Relaxed point defects in ZnTe (F-43m)

Each is one defect in a periodic cell, named by the atoms that it adds and removes. Nearby atoms may have rearranged, and its site needn't be the most stable one. Unless it was free, the lattice is the bulk crystal's, which may come from another functional.

One interstitial H atom (HTe27Zn27, charge +1), loosely relaxed in r2SCAN:
55
Lattice="9.1727 0 -9.1727 0 9.1727 -9.1727 9.1727 9.1727 0" pbc="T T T"
Te 10.959 10.481 -17.007
Te 13.789 13.757 -16.804
Te 16.824 16.803 -16.799
H 10.181 11.57 -15.97
Te 10.729 7.629 -13.755
Te 16.837 13.758 -13.763
Te 13.775 16.811 -13.764
Te 7.649 10.668 -13.74
Te 13.801 10.703 -13.748
Te 10.757 13.8 -13.708
Zn 6.143 6.127 -12.243
Zn 9.236 9.179 -12.212
Zn 12.257 12.208 -12.206
Zn 6.143 12.251 -12.22
Zn 9.187 15.333 -12.186
Te 10.723 4.576 -10.703
Te 7.683 7.633 -10.721
Te 13.771 7.636 -10.694
Te 4.648 10.678 -10.729
Te 10.723 10.703 -10.689
Te 16.829 10.71 -10.717
Te 7.671 13.761 -10.695
Te 13.779 13.762 -10.717
Te 10.749 16.826 -10.681
Zn 3.082 6.094 -9.154
Zn 9.229 6.148 -9.187
Zn 6.179 9.17 -9.182
Zn 12.25 9.177 -9.172
Zn 9.193 12.24 -9.165
Zn 15.269 12.21 -9.193
Zn 6.133 15.296 -9.177
Te 7.634 4.606 -7.701
Te 4.649 7.611 -7.665
Te 10.722 7.646 -7.642
Te 7.671 10.696 -7.647
Te 13.769 10.701 -7.645
Te 10.718 13.752 -7.639
Zn 3.075 3.069 -6.108
Zn 0.029 6.113 -6.112
Zn 6.143 6.123 -6.097
Zn 12.256 6.142 -6.138
Zn 9.195 9.186 -6.116
Zn 15.279 9.179 -6.134
Zn 6.157 12.231 -6.119
Zn 3.206 9.069 -6.031
Zn 8.829 3.445 -5.758
Te 4.615 4.578 -4.587
Te 7.675 7.641 -4.584
Te 10.718 10.701 -4.59
Zn 3.081 0.021 -3.079
Zn 0.027 3.073 -3.074
Zn 3.091 6.111 -3.05
Zn 6.136 9.155 -3.043
Zn 3.196 3.126 -0.095
Zn 9.086 9.114 -0.059

One interstitial H atom (HTe27Zn27, charge -1), loosely relaxed in r2SCAN:
55
Lattice="9.1727 0 -9.1727 0 9.1727 -9.1727 9.1727 9.1727 0" pbc="T T T"
Te 13.848 13.715 -16.879
Te 10.703 10.736 -16.814
Te 16.816 16.855 -16.82
Zn 12.243 9.214 -15.275
Zn 12.787 14.788 -14.733
Te 10.701 7.666 -13.761
Te 7.669 10.725 -13.75
Te 13.757 10.738 -13.759
Te 16.887 13.719 -13.849
Te 13.741 17.04 -13.777
Te 10.639 13.719 -13.673
H 13.804 13.948 -13.714
Zn 14.835 14.899 -12.681
Zn 9.191 3.105 -12.226
Zn 12.227 6.132 -12.227
Zn 9.088 9.105 -12.173
Zn 15.277 9.212 -12.242
Zn 12.157 12.175 -12.154
Te 7.512 7.5 -10.834
Te 10.686 4.629 -10.688
Te 13.758 7.667 -10.707
Te 10.652 10.608 -10.663
Te 4.596 10.725 -10.678
Te 16.81 10.738 -10.709
Te 7.646 13.766 -10.703
Te 10.699 16.855 -10.702
Te 13.667 13.719 -10.631
Zn 6.173 9.105 -9.258
Zn 9.17 0.051 -9.176
Zn 6.12 3.105 -9.155
Zn 12.221 3.104 -9.184
Zn 9.167 6.308 -9.18
Zn 9.166 12.213 -9.18
Zn 3.035 6.153 -9.145
Zn 12.162 9.105 -9.097
Te 7.657 4.631 -7.662
Te 7.684 10.606 -7.694
Te 13.741 10.723 -7.679
Te 10.691 13.758 -7.656
Te 4.584 7.666 -7.644
Te 10.807 7.512 -7.54
Zn 9.252 9.104 -6.184
Zn 6.191 12.17 -6.186
Zn 6.139 0.11 -6.145
Zn 3.057 3.069 -6.117
Zn 9.16 3.107 -6.125
Zn 6.118 6.132 -6.119
Zn 0.028 6.152 -6.139
Te 4.583 4.592 -4.59
Te 7.638 7.668 -4.591
Te 10.668 10.723 -4.605
Zn 6.114 3.073 -3.061
Zn 3.028 0.111 -3.035
Zn 9.148 6.161 -3.042
Zn 6.134 6.158 -0.025

One interstitial H atom (HTe27Zn27, charge -2, atomic moments summing to 0.5 μB), loosely relaxed in r2SCAN:
55
Lattice="9.1727 0 -9.1727 0 9.1727 -9.1727 9.1727 9.1727 0" pbc="T T T"
Te 13.858 13.724 -16.887
Te 10.705 10.742 -16.813
Te 16.822 16.853 -16.821
Zn 12.244 9.223 -15.275
Zn 12.777 14.782 -14.742
Te 10.705 7.675 -13.76
Te 7.668 10.728 -13.756
Te 13.761 10.755 -13.757
Te 16.901 13.723 -13.847
Te 13.755 17.031 -13.764
Te 10.63 13.727 -13.662
H 13.79 13.939 -13.729
Zn 14.823 14.865 -12.694
Zn 9.19 3.095 -12.233
Zn 12.222 6.135 -12.227
Zn 9.087 9.111 -12.177
Zn 15.271 9.222 -12.248
Zn 12.157 12.186 -12.156
Te 7.523 7.507 -10.823
Te 10.688 4.627 -10.686
Te 13.759 7.679 -10.71
Te 10.657 10.61 -10.66
Te 4.591 10.725 -10.678
Te 16.815 10.743 -10.703
Te 7.646 13.767 -10.701
Te 10.698 16.853 -10.697
Te 13.67 13.722 -10.618
Zn 6.17 9.111 -9.257
Zn 9.167 0.044 -9.18
Zn 6.111 3.094 -9.158
Zn 12.226 3.104 -9.183
Zn 9.172 6.304 -9.174
Zn 9.162 12.211 -9.185
Zn 3.028 6.148 -9.146
Zn 12.163 9.104 -9.097
Te 7.657 4.627 -7.66
Te 7.688 10.61 -7.688
Te 13.744 10.72 -7.668
Te 4.585 7.674 -7.641
Te 10.696 13.756 -7.65
Te 10.813 7.51 -7.532
Zn 6.137 0.088 -6.151
Zn 9.25 9.104 -6.182
Zn 6.192 12.184 -6.186
Zn 3.054 3.068 -6.12
Zn 9.162 3.106 -6.121
Zn 0.027 6.148 -6.144
Zn 6.119 6.135 -6.124
Te 4.585 4.598 -4.588
Te 7.635 7.678 -4.588
Te 10.679 10.722 -4.602
Zn 6.11 3.069 -3.062
Zn 3.022 0.088 -3.038
Zn 9.134 6.157 -3.044
Zn 6.13 6.156 -0.039
